Relaxed surfaces of WOF4 (I4)

Miller indices refer to the conventional cell with roughly a = 6.4 Å, c = 4.0 Å. A slab's termination, or an adsorbate's site, needn't be the most stable one. Unless it was free, the lattice is the bulk crystal's, which may come from another functional.

A (110) slab (12 F, 3 O and 3 W atoms), relaxed in r2SCAN:
18
Lattice="3.9724 0 0 1.9862 4.6365 0 0 0 27.2438" pbc="T T F"
F 4.294 0.813 7.399
F 2.305 3.01 8.184
W 1.985 4.629 9.015
O 4.239 4.625 9.013
F 4.294 1.608 9.846
F 2.313 3.795 10.629
F 2.31 0.829 12.006
F 4.296 3.019 12.794
O 0.268 0 13.622
W 1.986 0 13.622
F 2.31 1.617 14.45
F 4.297 3.807 15.238
F 4.299 0.841 16.615
F 2.308 3.028 17.398
O 2.253 0.012 18.231
W 3.972 0.007 18.229
F 4.292 1.626 19.06
F 2.307 3.823 19.844

A (120) slab (28 F, 7 O and 7 W atoms), relaxed in r2SCAN:
42
Lattice="3.9724 0 0 0 14.6619 0 0 0 26.1376" pbc="T T F"
F 0.317 4.554 7.398
F 0.319 7.121 7.407
O 2.252 5.829 8.683
W 3.972 5.834 8.684
F 2.307 8.964 8.853
F 2.308 11.525 8.867
F 0.322 4.536 9.96
F 0.324 7.107 9.982
O 0.269 10.24 10.145
W 1.987 10.243 10.148
F 0.322 1.284 10.314
F 0.321 13.384 10.295
F 2.313 8.948 11.424
F 2.309 11.521 11.44
W 0.001 -0.001 11.592
O 2.255 14.659 11.588
F 2.308 3.129 11.768
F 2.309 5.699 11.8
F 0.323 1.272 12.888
F 0.327 13.363 12.864
O 0.267 4.399 13.069
W 1.984 4.399 13.069
F 0.323 7.525 13.249
F 0.327 10.096 13.273
F 2.309 3.099 14.338
F 2.308 5.668 14.369
W 0.001 8.798 14.546
O 2.255 8.8 14.549
F 2.309 11.938 14.697
F 2.313 14.511 14.714
F 0.322 7.513 15.824
F 0.321 10.075 15.842
O 0.269 13.219 15.992
W 1.987 13.216 15.989
F 0.324 1.69 16.156
F 0.322 4.261 16.177
F 2.308 11.934 17.27
F 2.307 14.495 17.284
O 2.252 2.968 17.455
W 3.972 2.963 17.454
F 0.319 1.676 18.731
F 0.317 4.243 18.74

A (100) slab (20 F, 5 O and 5 W atoms), relaxed in r2SCAN:
30
Lattice="3.9724 0 0 0 6.557 0 0 0 31.3153" pbc="T T F"
F 0.319 6.004 7.391
F 0.319 1.731 8.558
W 0.001 0.007 9.117
O 2.253 0.002 9.113
F 0.322 4.829 9.67
F 2.309 2.728 10.659
F 0.325 0.556 10.85
F 2.309 5.011 11.836
O 0.268 3.281 12.39
W 1.985 3.281 12.391
F 2.309 1.55 12.943
F 0.324 6.005 13.927
F 2.309 3.835 14.121
F 0.323 1.731 15.105
W 0 0 15.658
O 2.255 0 15.658
F 0.323 4.826 16.21
F 2.309 2.722 17.194
F 0.324 0.552 17.389
F 2.309 5.007 18.372
O 0.268 3.276 18.925
W 1.985 3.276 18.925
F 2.309 1.546 19.479
F 0.325 6.001 20.465
F 2.309 3.829 20.656
F 0.322 1.728 21.646
W 0.001 6.55 22.198
O 2.253 6.555 22.202
F 0.319 4.826 22.757
F 0.319 0.554 23.924

A (310) slab (20 F, 5 O and 5 W atoms), relaxed in r2SCAN:
30
Lattice="3.9724 0 0 1.9862 10.3675 0 0 0 26.668" pbc="T T F"
F 0.316 0.038 7.389
O 2.252 0.013 9.198
W 3.972 0.016 9.204
F 4.289 1.829 9.224
F 2.307 8.563 9.169
F 4.296 6.237 9.45
F 2.31 10.349 11.021
F 4.295 4.402 11.239
O 2.257 6.218 11.261
W 3.975 6.222 11.262
F 4.296 8.039 11.286
F 2.309 2.098 11.517
F 4.301 6.196 13.079
F 2.309 0.257 13.311
W 1.985 2.074 13.334
O 4.24 2.074 13.334
F 2.309 3.89 13.357
F 2.315 8.319 13.589
F 2.309 2.049 15.151
F 2.31 6.476 15.382
W 1.989 8.293 15.406
O 4.243 8.297 15.407
F 2.308 10.113 15.429
F 4.296 4.165 15.647
F 2.31 8.278 17.218
F 4.289 2.318 17.444
O 2.252 4.134 17.47
W 3.972 4.131 17.464
F 4.293 5.951 17.499
F 4.288 4.109 19.279
